Relaxed surfaces of SnAu2 (P-3m1)

Miller indices refer to the conventional cell with roughly a = 3.9 Å, c = 4.9 Å. A slab's termination, or an adsorbate's site, needn't be the most stable one. Unless it was free, the lattice is the bulk crystal's, which may come from another functional.

A (02-21) slab (40 Au and 20 Sn atoms), relaxed in r2SCAN+rVV10:
60
Lattice="7.8221 0 0 -1.9555 10.3595 0 0 0 30.2845" pbc="T T F"
Sn 7.588 1.066 7.818
Au 4.918 1.829 8.281
Au 6.922 3.807 8.284
Au 4.118 4.436 8.321
Au 2.144 2.304 8.684
Sn 1.501 5.085 8.766
Sn 6.041 6.348 9.047
Au 3.415 7.134 9.048
Au 0.574 7.702 9.341
Au 5.334 9.223 9.548
Au 2.507 9.679 9.461
Sn 1.901 0.017 10.16
Sn 5.963 1.248 10.78
Au 0.204 2.962 10.812
Au 3.854 3.045 10.879
Au 5.904 4.908 11.413
Au 1.954 4.965 11.501
Sn 3.964 6.949 11.852
Sn -0.049 6.808 12.134
Au 1.949 8.795 12.311
Au 5.878 8.814 12.461
Au 1.989 0.382 12.871
Au 5.821 0.238 13.241
Sn 0.019 2.251 13.476
Sn 3.915 2.367 13.51
Au 5.922 4.158 14.115
Au 1.924 4.173 14.154
Au 3.91 6.039 14.448
Au 0.018 6.04 14.793
Sn 2.018 8.016 15.056
Sn 5.804 7.881 15.229
Au -0.018 9.856 15.491
Au 3.912 9.857 15.837
Au 0.031 1.364 16.131
Au 3.855 1.379 16.17
Sn 5.863 3.17 16.774
Sn 1.937 3.286 16.809
Au 3.956 5.299 17.044
Au -0.034 5.155 17.413
Au 1.944 7.083 17.824
Au 5.874 7.101 17.973
Sn 0.049 9.089 18.151
Sn 3.858 8.947 18.433
Au 0.001 0.572 18.783
Au 3.873 0.629 18.871
Au 5.923 2.492 19.405
Au 1.752 2.575 19.473
Sn 3.815 4.289 19.504
Sn 0.055 5.52 20.124
Au 2.488 6.673 20.737
Au 5.316 6.218 20.824
Au -0.574 8.195 20.943
Au 4.407 8.762 21.237
Sn 1.781 9.549 21.237
Sn 0.454 0.452 21.518
Au -0.188 3.233 21.6
Au 5.66 1.101 21.964
Au 2.856 1.73 22.001
Au 4.859 3.708 22.003
Sn 2.19 4.471 22.466
